Relaxed structures: amorphous Ti78Zr16Nb6 oxide

A learned potential made each cell by melting and quenching, and DFT then relaxed it at 0 K.

A cell of the glass, with its volume free (Nb2O67Ti26Zr5), relaxed in r2SCAN+rVV10:
100
Lattice="10.3332 0 0 0 10.3332 0 0 0 10.3332" pbc="T T T"
O 8.827 1.773 0.089
Ti 9.169 6.44 0.147
O 3.272 6.014 0.294
Ti 0.475 8.996 0.406
O 4.341 3.275 0.495
Ti 1.613 5.151 0.529
O 0.606 6.604 0.828
O 1.867 2.101 0.888
O 0.04 3.722 0.906
Ti 3.549 1.684 1.269
Ti 5.282 4.802 1.282
Zr 6.855 7.974 1.399
O 9.041 8.98 1.402
O 6.387 9.985 1.356
O 6.786 3.86 1.538
Zr 7.531 1.822 1.645
O 8.418 6.063 1.863
O 5.667 6.467 2.073
O 2.023 4.492 2.18
O 1.069 9.42 2.213
O 3.597 10.264 2.177
O 9.932 1.456 2.308
Ti 0.763 2.867 2.462
O 5.515 1.797 2.634
Ti 9.705 9.953 2.845
O 4.425 4.381 2.92
O 2.679 7.328 2.881
O 7.922 0.492 3.309
Ti 8.408 4.861 3.275
O 2.255 2.087 3.361
O 7.888 2.964 3.44
Ti 2.87 5.606 3.434
O 7.298 8.143 3.402
O 4.885 8.456 3.525
Nb 2.983 9.112 3.455
Zr 6.007 10.219 3.629
O 10.153 3.914 3.715
Ti 5.797 3.229 3.9
O 6.661 4.967 4.07
Ti 5.609 6.668 4.135
O 9.736 8.72 4.254
O 1.451 5.582 4.479
O 4.22 0.308 4.645
O 8.975 6.059 4.574
O 1.802 10.078 4.698
O 4.068 6.012 4.929
Ti 8.248 7.659 4.94
O 9.851 0.784 5.057
Nb 2.864 1.775 5.133
O 6.489 1.917 5.104
O 4.212 2.989 5.074
Ti 8.354 1.93 5.155
O 6.569 7.076 5.548
Ti 0.454 4.52 5.553
O 6.612 9.663 5.575
O 3.514 8.321 5.714
Ti 0.35 9.595 5.712
O 8.935 3.538 5.945
O 1.427 2.866 5.985
O 1.093 7.645 6.021
Ti 2.946 6.785 6.551
Zr 4.665 9.818 6.575
O 2.168 5.007 6.699
O 8.953 8.458 6.655
O 3.081 0.851 6.874
O 8.26 1.036 6.964
O 10.031 5.572 7.006
Ti 7.582 9.65 7.267
O 0.908 9.632 7.521
O 7.298 5.781 7.582
Ti 0.247 7.34 7.613
Ti 8.587 4.392 7.712
O 5.781 0.696 7.801
Ti 2.33 3.501 7.78
O 4.319 6.66 7.929
O 6.156 8.507 7.868
O 4.1 3.36 8
O 7.048 3.279 8.158
O 1.935 7.031 8.272
O 9.537 2.814 8.405
O 3.77 9.279 8.382
O 1.646 1.865 8.548
Ti 2.151 0.062 8.644
Ti 6.193 6.712 8.566
Ti 7.918 1.681 8.76
O 7.725 10.1 9.084
Ti 5.419 3.312 9.197
O 1.519 4.187 9.255
O 9.93 7.904 9.326
O 9.106 5.123 9.382
Ti 3.438 7.494 9.527
Zr 5.534 10.068 9.589
O 5.704 5.085 9.675
O 0.526 0.285 9.946
Ti 0.316 2.332 9.906
O 7.486 7.214 9.959
O 3.8 0.81 10.05
O 6.359 1.784 10.083
O 2.205 8.771 10.125
O 5.117 8.063 10.27

A cell of the glass, with its volume free (Nb2O67Ti26Zr5), relaxed in r2SCAN+rVV10:
100
Lattice="10.5504 0 0 0 10.5504 0 0 0 10.5504" pbc="T T T"
O 2.997 7.069 0.445
Ti 4.515 0.61 0.474
O 2.763 0.951 0.699
O 8.562 6.131 0.693
O 0.403 2.274 0.971
Ti 7.72 4.482 1
O 9.099 8.639 0.992
O 8.347 2.52 1.052
O 0.63 5.719 1.141
O 0.904 9.428 1.105
Ti 7.457 0.49 1.183
O 6.234 6.041 1.172
Ti 7.444 7.747 1.342
O 5.951 1.413 1.715
O 6.847 9.423 1.817
Ti 2.276 10.303 1.946
O 4.178 10.012 2.077
O 9.132 0.568 2.172
Ti 3.179 6.83 2.173
Nb 9.853 2.491 2.458
O 6.625 4.037 2.521
O 9.21 4.355 2.505
O 4.067 5.133 2.577
O 4.85 7.44 2.767
Ti 0.111 5.581 2.921
Zr 10.107 9.401 2.874
O 3.78 2.519 3.066
O 10.341 7.327 3.134
O 2.475 8.467 3.055
O 1.156 0.441 3.222
O 0.956 3.618 3.153
O 7.436 6.968 3.16
Ti 5.578 2.536 3.269
Ti 5.785 5.668 3.26
Ti 2.717 3.975 3.545
O 1.998 5.952 3.456
Ti 4.346 9.031 3.711
O 8.436 9.293 4.044
O 9.551 2.058 4.297
O 6.134 1.369 4.498
O 5.415 4.09 4.596
O 0.458 9.186 4.74
O 3.572 10.494 4.696
O 5.863 9.228 4.764
Nb 7.462 8.014 4.883
O 6.02 6.511 5.023
Zr 1.519 7.456 5.004
Ti 1.744 0 5.149
O 3.628 7.717 5.15
O 0.2 5.795 5.156
O 2.832 3.926 5.31
Ti 5.244 0.486 5.898
O 1.228 1.47 6.012
Ti 9.818 2.332 6.017
O 8.886 7.514 6.063
Ti 4.508 3.845 6.168
O 4.307 1.897 6.367
Ti 4.884 7.248 6.423
O 8.411 3.427 6.464
O 1.986 9.361 6.541
O 0.568 3.61 6.72
O 9.347 0.758 6.813
O 4.333 5.597 6.806
Ti 0.407 5.393 6.918
O 6.658 8.034 6.942
O 1.774 6.707 6.955
O 4.503 9.557 7.092
O 6.605 0.353 7.319
Ti 1.931 2.415 7.607
O 6.001 3.617 7.574
O 9.259 5.505 7.644
Ti 8.358 7.292 7.803
O 3.323 3.533 8.001
Ti 7.841 4.064 8.068
Ti 2.887 9.685 8.144
Ti 8.262 0.533 8.198
O 2.396 0.79 8.336
O 7.076 5.982 8.408
O 4.604 7.488 8.489
O 8.385 9.141 8.463
Zr 5.98 9.291 8.64
O 8.256 2.327 8.781
O 0.701 2.573 8.922
O 1.114 5.376 9.007
Zr 2.726 6.584 9.012
Ti 4.9 3.567 9.096
O 1.747 8.527 9.124
O 9.804 7.309 9.227
O 9.678 0.456 9.691
O 4.249 5.24 9.717
O 4.315 9.9 9.687
O 9.205 4.187 9.936
Ti 5.868 6.191 9.856
O 6.912 0.171 10.012
O 4.767 2.099 9.989
Ti 9.881 2.325 10.011
O 6.569 4.24 10.013
Zr 10.334 9.109 9.97
O 6.576 7.925 10.148
Ti 10.203 5.709 10.169

A cell of the glass, with its volume free (Nb2O67Ti25Zr6), relaxed in r2SCAN+rVV10:
100
Lattice="10.5017 0 0 0 10.5017 0 0 0 10.5017" pbc="T T T"
O 3.93 5.728 0.069
O 6.104 7.287 0.094
O 3.396 1.028 0.234
O 0.662 2.127 0.249
Ti 2.449 2.736 0.314
O 4.497 3.239 0.436
O 1.789 9.496 0.418
Zr 0.004 0.077 0.475
O 8.435 3.1 0.572
Ti 7.651 8.317 0.555
O 0.59 6.37 0.846
Ti 5.189 0.418 0.993
O 6.325 4.538 1.296
O 9.214 9.138 1.384
O 2.433 4.148 1.521
O 3.495 7.864 1.547
O 6.619 9.61 1.484
Ti 4.381 4.56 1.759
O 9.086 1.084 1.909
O 8.091 6.914 2.039
O 10.372 4.086 2.086
O 1.117 0.406 2.257
O 6.221 1.463 2.261
Ti 0.976 5.463 2.338
Nb 2.299 9.316 2.339
Ti 9.105 2.905 2.518
O 4.134 10.229 2.496
Ti 7.705 0.125 2.694
Ti 7.072 5.576 2.732
O 5.27 6.076 2.719
O 0.909 8.146 2.719
O 7.658 3.756 3.311
Zr 9.522 7.988 3.324
O 4.664 3.535 3.419
O 2.73 5.517 3.542
O 2.123 2.485 3.725
O 10.177 6.04 3.751
Ti 4.067 6.846 3.937
O 7.863 9.151 3.904
Ti 6.076 2.413 4.028
O 2.992 8.246 4
Ti 0.905 0.969 4.107
O 10.07 2.383 4.098
O 5.446 8.379 4.064
O 10.081 10.104 4.249
O 7.586 1.088 4.29
O 2.413 10.393 4.347
O 7.412 6.255 4.527
Ti 2.787 3.784 4.611
Nb 4.246 9.838 4.578
O 4.971 1.064 4.907
O 1.116 4.308 5.486
O 9.48 7.889 5.479
Ti 8.666 10.102 5.504
Zr 9.197 5.831 5.676
O 4.56 6.545 5.671
O 6.237 3.111 5.773
Zr 6.4 7.639 5.837
Ti 0.039 2.969 5.94
O 0.954 1.311 6.006
O 8.86 3.876 6.047
O 3.508 3.051 6.118
O 4.423 9.088 6.311
O 8.905 1.304 6.446
O 7.202 9.37 6.523
O 1.931 7.903 6.592
Ti 7.661 2.586 6.885
Ti 4.719 2.016 6.979
O 9.904 9.713 6.998
O 7.599 6.391 7.068
Ti 0.224 8.009 7.189
O 6.467 1.176 7.329
Ti 3.556 7.517 7.251
O 10.226 6.24 7.423
Ti 0.02 0.8 7.754
O 0.024 2.704 7.857
O 3.477 5.783 7.853
O 4.114 0.485 8.044
O 5.638 7.762 7.976
O 5.025 3.068 8.389
Zr 6.12 10.007 8.407
O 7.954 3.141 8.606
O 1.469 0.215 8.669
Ti 6.894 6.571 8.804
Ti 4.009 4.584 9.038
O 0.279 8.103 9.015
O 3.188 8.231 8.974
O 6.071 5.049 9.145
O 2.495 3.562 9.259
O 9.495 0.857 9.353
O 7.61 9.144 9.442
Ti 3.033 10.195 9.405
Ti 9.72 2.962 9.64
O 10.343 4.599 9.57
Ti 10.271 6.423 9.644
O 8.489 6.715 9.864
O 6.213 1.123 10.058
Zr 6.56 3.174 10.199
O 4.807 9.525 10.17
Ti 4.258 7.578 10.498

A cell of the glass, with its volume free (Nb2O67Ti26Zr5), relaxed in r2SCAN+rVV10:
100
Lattice="10.4903 0 0 0 10.4903 0 0 0 10.4903" pbc="T T T"
O 9.975 4.132 0.037
O 9.476 6.656 0.049
Ti 4.204 0.692 0.138
O 4.829 4.203 0.176
O 5.049 9.497 0.185
O 2.584 10.214 0.286
Zr 3.318 8.184 0.484
Zr 0.554 10.389 0.465
Ti 7.408 1.601 0.705
Nb 5.686 5.782 0.9
O 9.503 1.501 0.973
O 1.107 8.196 1.014
Ti 8.937 5.158 1.174
O 9.377 9.231 1.22
Ti 7.448 8.86 1.444
O 7.124 0.092 1.678
O 4.346 1.543 1.69
O 6.802 2.904 1.696
O 3.76 6.443 1.701
O 7.434 6.124 1.839
O 5.919 7.908 2.276
Ti 10.236 8.01 2.434
O 0.823 0.471 2.508
O 9.243 3.745 2.488
O 10.087 6.131 2.466
O 3.399 9.315 2.528
Ti 5.074 2.965 2.614
O 5.447 4.921 2.693
Ti 10.023 1.896 2.88
O 3.329 3.717 2.978
O 8.351 8.164 3.134
Ti 3.729 5.529 3.36
Ti 7.071 6.918 3.608
O 0.693 3.014 3.677
Ti 2.192 10.251 3.679
Ti 4.454 8.462 3.779
Ti 10.152 4.716 3.878
O 0.73 8.536 3.853
O 2.972 7.151 3.996
O 1.506 5.219 4.062
O 8.107 5.384 4.058
O 2.724 1.3 4.192
O 5.468 2.53 4.304
O 9.291 1.298 4.396
O 5.229 6.793 4.369
O 5.957 9.435 4.402
Zr 2.407 3.302 4.919
O 3.264 9.342 5.101
O 4.07 4.696 5.238
Zr 1.463 6.971 5.314
O 10.038 6.202 5.548
O 9.526 3.862 5.587
O 7.224 7.14 5.65
Ti 8.032 5.545 5.882
Ti 5.238 3.104 6.034
Nb 6.589 9.77 6.124
Ti 9.651 1.927 6.152
O 1.162 2.249 6.185
O 6.397 4.688 6.181
O 8.447 9.545 6.254
O 5.896 0.998 6.384
O 1.676 4.95 6.513
Zr 5.147 6.361 6.478
O 3.566 2.672 6.633
O 1.088 8.616 6.649
O 3.06 7.039 6.759
O 5.134 8.579 6.789
O 8.06 2.012 6.92
Ti 3.084 9.073 7.034
Ti 10.37 4.811 7.135
O 2.523 0.248 7.433
O 10.284 0.595 7.374
Ti 10.011 9.298 7.367
O 8.621 5.367 7.709
Ti 1.902 1.85 7.894
O 5.741 2.999 7.977
O 10.329 3.163 7.974
O 4.332 5.229 8.054
O 6.44 6.987 8.13
Ti 6.788 1.485 8.206
Ti 2.469 5.65 8.208
O 0.546 6.062 8.341
O 9.263 7.836 8.307
O 6.663 10.024 8.275
O 2.386 3.923 8.848
O 3.759 8.785 8.761
Ti 5.663 8.569 8.994
Ti 4.271 3.546 9.058
Ti 8.001 6.635 9.071
O 3.557 1.81 9.23
O 0.412 9.288 9.211
O 8.209 1.969 9.421
O 0.944 1.501 9.633
Ti 0.375 7.46 9.645
Ti 9.923 2.593 9.698
O 2.257 6.903 9.676
O 5.966 1.391 10.002
O 7.324 5.251 10.204
O 4.964 7.042 10.186
O 7.273 8.179 10.203

A cell of the glass, with its volume free (Nb2O67Ti26Zr5), relaxed in r2SCAN+rVV10:
100
Lattice="10.5135 0 0 0 10.5135 0 0 0 10.5135" pbc="T T T"
O 0.09 6.28 0.155
O 10.212 3.272 0.349
Ti 7.525 0.031 0.399
O 4.786 4.107 0.374
Zr 7.589 7.309 0.367
Ti 2.15 0.276 0.538
O 0.234 0.554 0.661
O 8.335 1.624 0.733
Ti 0.985 4.587 0.909
O 3.851 10.082 0.971
O 7.453 4.134 1.112
O 2.541 3.577 1.317
O 8.452 9.087 1.26
Ti 8.865 3.153 1.701
Ti 0.195 7.227 1.794
O 0.83 8.876 1.794
O 5.281 2.186 1.974
O 1.684 6.112 2.073
O 8.797 6.653 2.124
O 6.6 10.354 2.099
Ti 4.148 3.538 2.313
O 6.416 7.62 2.411
Ti 0.128 0.105 2.468
O 1.933 0.732 2.454
O 10.323 4.303 2.574
O 9.649 1.738 2.94
O 5.296 4.824 3.126
Ti 7.649 9.05 3.086
Zr 5.355 0.786 3.408
O 8.156 3.943 3.523
O 9.37 9.557 3.497
Ti 5.49 6.651 3.627
O 2.775 4.514 3.726
O 3.703 2.215 3.766
Ti 8.898 5.794 3.822
O 0.115 6.873 3.801
O 3.644 7.091 3.823
Ti 2.009 6.178 4.027
Ti 10.116 3.091 4.209
O 3.841 10.026 4.343
Ti 2.367 0.789 4.354
O 6.546 2.034 4.471
O 6.92 10.103 4.496
O 0.877 10.304 4.493
O 1.263 2.52 4.586
O 7.008 5.844 4.582
Ti 6.443 3.918 4.683
O 8.479 7.644 4.794
O 9.904 4.748 5.167
O 1.815 7.828 5.186
O 5.537 7.79 5.159
Zr 10.338 8.642 5.181
Nb 2.955 3.477 5.43
Ti 3.572 8.404 5.427
Ti 7.77 0.92 5.603
O 9.126 2.299 5.627
O 4.706 3.922 5.584
O 2.136 5.327 5.909
O 3.078 1.498 5.993
Ti 7.088 7.16 6.235
O 9.108 10.2 6.187
O 7.125 3.944 6.284
O 2.438 9.642 6.836
Zr 8.965 3.976 6.969
O 6.825 1.018 7.08
O 8.62 6.162 7.139
O 3.782 7.528 7.066
O 2.051 3.275 7.288
O 6.039 6.171 7.322
O 10.118 8.242 7.265
O 7.206 8.636 7.314
Ti 1.872 5.033 7.774
Zr 2.543 1.054 7.95
Ti 8.716 9.424 7.862
O 0.021 4.876 8.027
Ti 2.473 8.434 8.239
O 4.433 0.05 8.373
O 0.571 1.189 8.413
O 4.13 2.523 8.415
O 1.37 6.932 8.389
Ti 5.74 1.642 8.488
O 8.968 2.754 8.508
O 3.713 5.125 8.522
Ti 4.787 6.562 8.532
Nb 9.837 6.642 8.603
O 6.519 3.277 8.884
O 8.609 0.148 9.245
O 3.956 8.049 9.437
O 8.907 8.105 9.424
O 2.051 9.777 9.44
Ti 9.839 1.669 9.6
O 1.786 4.479 9.73
O 8.246 5.694 9.684
Ti 3.389 3.54 9.908
Ti 4.789 9.7 9.989
O 5.981 0.842 10.12
O 2.619 1.725 10.109
Ti 6.656 4.544 10.105
O 5.866 6.317 10.111
O 6.446 8.911 10.224

A cell of the glass, with its volume free (Nb2O69Ti26Zr6), relaxed in r2SCAN+rVV10:
103
Lattice="10.6609 0 0 0 10.6609 0 0 0 10.6609" pbc="T T T"
O 5.497 0.024 0.19
Ti 0.47 0.648 0.209
O 2.468 5.212 0.219
O 3.279 9.085 0.178
Ti 9.727 3.623 0.54
Ti 3.596 0.217 0.556
O 10.086 5.577 0.645
O 3.611 2.327 0.75
O 9.633 10.537 0.811
O 4.545 6.862 1.052
O 7.383 6.577 1.198
Zr 2.646 7.242 1.216
O 7.391 9.397 1.15
O 10.656 2.254 1.296
O 6.623 1.89 1.404
O 5.466 4.409 1.362
O 1.797 0.307 1.451
O 8.528 3.602 1.96
Ti 5.815 6.139 2.042
Ti 6.189 10.609 2.048
O 9.909 8.028 2.282
Ti 9.001 9.674 2.297
O 4.182 0.433 2.382
O 1.99 8.616 2.618
Nb 3.764 2.527 2.659
Ti 6.755 3.501 2.669
O 1.639 6.202 2.867
O 5.559 9.071 2.927
O 7.788 0.316 2.978
O 3.036 4.163 3.117
Zr 9.368 2.004 3.224
O 10.383 0.105 3.269
O 5.332 2.623 3.578
O 6.56 5.144 3.558
Nb 0.455 7.503 3.646
Zr 1.931 10.419 3.585
O 2.478 1.771 3.824
O 4.41 6.495 3.758
O 7.738 2.897 4.133
O 0.052 3.046 4.14
Ti 2.906 5.557 4.341
O 8.918 9.059 4.507
O 10.23 6.316 4.731
Ti 5.19 8.856 4.659
O 6.736 7.519 4.86
O 0.851 9.008 4.873
O 3.414 9.615 4.914
O 8.965 1.199 5.28
Ti 1.384 2.587 5.27
O 1.004 0.686 5.356
Zr 5.77 5.768 5.429
O 2.049 6.937 5.399
Ti 10.043 10.418 5.384
O 6.423 9.915 5.499
O 1.63 4.468 5.713
O 4.058 4.802 5.739
Ti 7.895 8.482 5.897
Ti 7.565 2.521 5.994
O 4.484 7.729 6.091
O 7.144 4.401 6.293
Ti 2.575 8.552 6.343
O 6.085 1.673 6.422
O 2.934 2.309 6.575
Zr 0.3 6.032 6.638
O 8.827 7.05 6.845
O 0.552 2.423 7.049
O 9.377 9.659 6.985
Ti 6.223 0.034 7.314
Ti 3.019 4.156 7.35
O 9.614 4.567 7.302
O 0.818 7.973 7.335
O 6.265 6.442 7.385
O 2.109 10.171 7.459
O 8.399 2.237 7.582
Ti 7.982 5.529 7.619
O 6.946 8.884 7.649
O 4.737 10.026 7.837
Ti 5.224 7.949 7.941
Ti 1.999 1.404 7.997
O 1.683 5.36 8.08
O 3.262 7.969 8.131
Ti 9.926 2.837 8.306
O 4.258 4.936 8.428
Ti 10.007 8.519 8.394
O 2.786 2.962 8.9
O 10.155 6.638 8.949
O 7.173 0.307 9.043
O 0.33 1.454 9.181
Ti 2.223 9.121 9.218
O 7.841 5.389 9.436
O 0.368 9.557 9.495
O 5.724 2.859 9.556
O 0.113 3.95 9.628
O 2.536 0.429 9.66
O 5.663 8.07 9.712
Ti 0.959 5.65 9.808
O 8.541 8.316 9.767
Ti 6.926 9.302 9.97
O 8.61 2.65 10.089
Ti 6.902 1.809 10.229
Zr 4.092 4.008 10.192
O 1.561 7.458 10.21
Ti 8.674 6.549 10.56
